Relaxed structures: Fm-3m Rh(100) on P-6m2 WC(10-10)

9 cells of Rh(100) on 8 of WC(10-10), with [01-1] along [1-213]; the film is strained by +2.1% and −0.5% in the plane and −0.6% along its normal. The learned potential PET-MAD placed the film on the substrate, for up to three pairs of terminations. DFT then relaxed up to 6 Å on each side of the interface, with the rest of the substrate held and the rest of the film rigid, and the same atoms of each slab alone.

The interface (C40Rh63W40), relaxed in r2SCAN+rVV10:
143
Lattice="5.6658 5.8098 0 -5.6658 5.8098 0 0 0 38.4" pbc="T T F"
W -0.002 2.905 7.341
W 2.83 2.905 7.341
W -2.835 5.809 7.341
W -0.002 5.809 7.341
W 2.83 5.809 7.341
W 5.663 5.809 7.341
W -0.002 8.714 7.341
W 2.83 8.714 7.341
C 1.413 1.452 8.067
C -1.42 4.357 8.067
C 1.413 4.357 8.067
C 4.246 4.357 8.067
C -1.42 7.262 8.067
C 1.413 7.262 8.067
C 4.246 7.262 8.067
C 1.413 10.167 8.067
W -0.001 1.452 9.772
W -2.834 4.357 9.772
W -0.002 4.357 9.772
W 2.831 4.357 9.772
W -2.834 7.262 9.772
W -0.001 7.262 9.772
W 2.831 7.262 9.772
W -0.001 10.167 9.772
C -1.421 2.905 10.628
C 1.411 2.905 10.628
C -4.254 5.81 10.628
C -1.421 5.81 10.628
C 1.411 5.81 10.628
C 4.244 5.81 10.628
C -1.422 8.715 10.628
C 1.411 8.715 10.628
W 0 0 12.302
W -2.833 2.905 12.302
W 0 2.905 12.302
W 2.833 2.905 12.302
W -2.833 5.81 12.302
W 0 5.81 12.302
W 2.833 5.81 12.302
W 0 8.715 12.302
C -1.416 1.453 13.14
C 1.416 1.452 13.14
C -4.249 4.357 13.14
C -1.416 4.357 13.14
C 1.416 4.357 13.14
C 4.249 4.357 13.14
C -1.416 7.262 13.14
C 1.416 7.262 13.14
W -0.002 1.454 14.82
W -2.833 4.359 14.814
W 0.002 4.356 14.82
W 2.833 4.359 14.821
W -2.833 7.261 14.814
W 0.002 7.263 14.82
W 2.833 7.261 14.821
W -0.002 10.166 14.82
C -4.247 5.81 15.646
C -1.419 5.81 15.646
C -1.416 2.903 15.661
C 1.416 2.907 15.661
C 1.418 5.81 15.66
C 4.248 5.81 15.66
C -1.416 8.717 15.661
C 1.416 8.713 15.661
W -2.833 2.906 17.324
W 2.833 2.904 17.324
W -2.833 5.81 17.334
W 0.006 5.81 17.323
W 2.833 5.81 17.346
W 5.66 5.81 17.323
W 0 2.905 17.357
W 0 8.715 17.357
C 1.411 1.452 18.029
C -1.411 4.358 18.029
C -1.411 7.261 18.029
C 1.412 10.168 18.029
C 1.437 4.372 18.133
C 4.229 4.372 18.133
C 1.437 7.248 18.134
C 4.229 7.248 18.133
Rh 2.831 3.881 19.818
Rh 0.917 5.813 19.837
Rh 4.745 5.813 19.835
Rh 2.831 7.744 19.82
Rh 0.993 1.895 19.908
Rh -0.996 3.92 19.908
Rh -0.996 7.705 19.908
Rh 0.993 9.73 19.908
Rh -2.834 5.813 20.046
Rh -0.962 1.926 21.744
Rh 0.958 3.889 21.745
Rh 0.958 7.737 21.744
Rh -0.962 9.699 21.745
Rh -2.835 3.832 21.785
Rh -4.763 5.812 21.785
Rh -0.907 5.813 21.785
Rh 2.831 5.812 21.761
Rh -2.835 7.793 21.785
Rh 0.939 1.942 23.641
Rh -0.942 3.873 23.641
Rh -2.835 5.813 23.62
Rh 0.947 5.812 23.649
Rh 4.716 5.812 23.649
Rh -0.942 7.752 23.641
Rh 0.939 9.682 23.642
Rh 2.831 3.879 23.652
Rh 2.831 7.746 23.652
Rh -0.946 1.939 25.541
Rh -2.834 3.876 25.541
Rh 0.943 3.876 25.541
Rh -4.723 5.812 25.541
Rh -0.946 5.812 25.541
Rh 2.831 5.812 25.541
Rh -2.834 7.749 25.541
Rh 0.943 7.749 25.541
Rh -0.946 9.686 25.541
Rh 0.942 1.94 27.424
Rh -0.947 3.877 27.424
Rh 2.83 3.877 27.424
Rh -2.836 5.813 27.424
Rh 0.942 5.813 27.424
Rh 4.719 5.813 27.424
Rh -0.947 7.75 27.424
Rh 2.83 7.75 27.424
Rh 0.942 9.687 27.424
Rh -0.948 1.938 29.306
Rh -2.836 3.874 29.306
Rh 0.941 3.874 29.306
Rh -4.725 5.811 29.306
Rh -0.948 5.811 29.306
Rh 2.83 5.811 29.306
Rh -2.836 7.748 29.306
Rh 0.941 7.748 29.306
Rh -0.948 9.684 29.306
Rh 0.943 1.939 31.093
Rh -0.945 3.875 31.093
Rh 2.832 3.875 31.093
Rh -2.834 5.812 31.093
Rh 0.943 5.812 31.093
Rh 4.721 5.812 31.093
Rh -0.945 7.748 31.093
Rh 2.832 7.748 31.093
Rh 0.943 9.685 31.093

The strained slab of Fm-3m Rh(100) alone (Rh63), relaxed in r2SCAN+rVV10:
63
Lattice="5.6658 5.8098 0 -5.6658 5.8098 0 0 0 25.6" pbc="T T F"
Rh 0.944 1.942 7.196
Rh -0.945 3.878 7.196
Rh 2.833 3.878 7.196
Rh -2.833 5.815 7.196
Rh 0.944 5.815 7.196
Rh 4.721 5.815 7.196
Rh -0.945 7.752 7.196
Rh 2.833 7.752 7.196
Rh 0.944 9.688 7.196
Rh -0.944 1.942 9.014
Rh -2.833 3.878 9.014
Rh 0.944 3.878 9.014
Rh -4.722 5.815 9.014
Rh -0.945 5.815 9.014
Rh 2.833 5.815 9.014
Rh -2.833 7.752 9.014
Rh 0.944 7.752 9.014
Rh -0.945 9.688 9.014
Rh 0.944 1.942 10.894
Rh -0.944 3.878 10.894
Rh 2.833 3.878 10.894
Rh -2.833 5.815 10.894
Rh 0.944 5.815 10.894
Rh 4.721 5.815 10.894
Rh -0.944 7.752 10.894
Rh 2.833 7.752 10.894
Rh 0.944 9.688 10.894
Rh -0.944 1.942 12.799
Rh -2.833 3.878 12.799
Rh 0.944 3.878 12.799
Rh -4.721 5.815 12.799
Rh -0.944 5.815 12.799
Rh 2.833 5.815 12.799
Rh -2.833 7.752 12.799
Rh 0.944 7.752 12.799
Rh -0.944 9.688 12.799
Rh 0.943 1.942 14.682
Rh -0.946 3.879 14.682
Rh 2.832 3.879 14.682
Rh -2.834 5.816 14.682
Rh 0.943 5.816 14.682
Rh 4.72 5.816 14.682
Rh -0.946 7.752 14.682
Rh 2.832 7.752 14.682
Rh 0.943 9.689 14.682
Rh -0.946 1.94 16.564
Rh -2.835 3.877 16.564
Rh 0.943 3.877 16.564
Rh -4.723 5.814 16.564
Rh -0.946 5.814 16.564
Rh 2.831 5.814 16.564
Rh -2.835 7.75 16.564
Rh 0.942 7.75 16.564
Rh -0.946 9.687 16.564
Rh 0.945 1.941 18.351
Rh -0.944 3.878 18.351
Rh 2.833 3.878 18.351
Rh -2.832 5.814 18.351
Rh 0.945 5.814 18.351
Rh 4.722 5.814 18.351
Rh -0.944 7.751 18.351
Rh 2.833 7.751 18.351
Rh 0.945 9.688 18.351
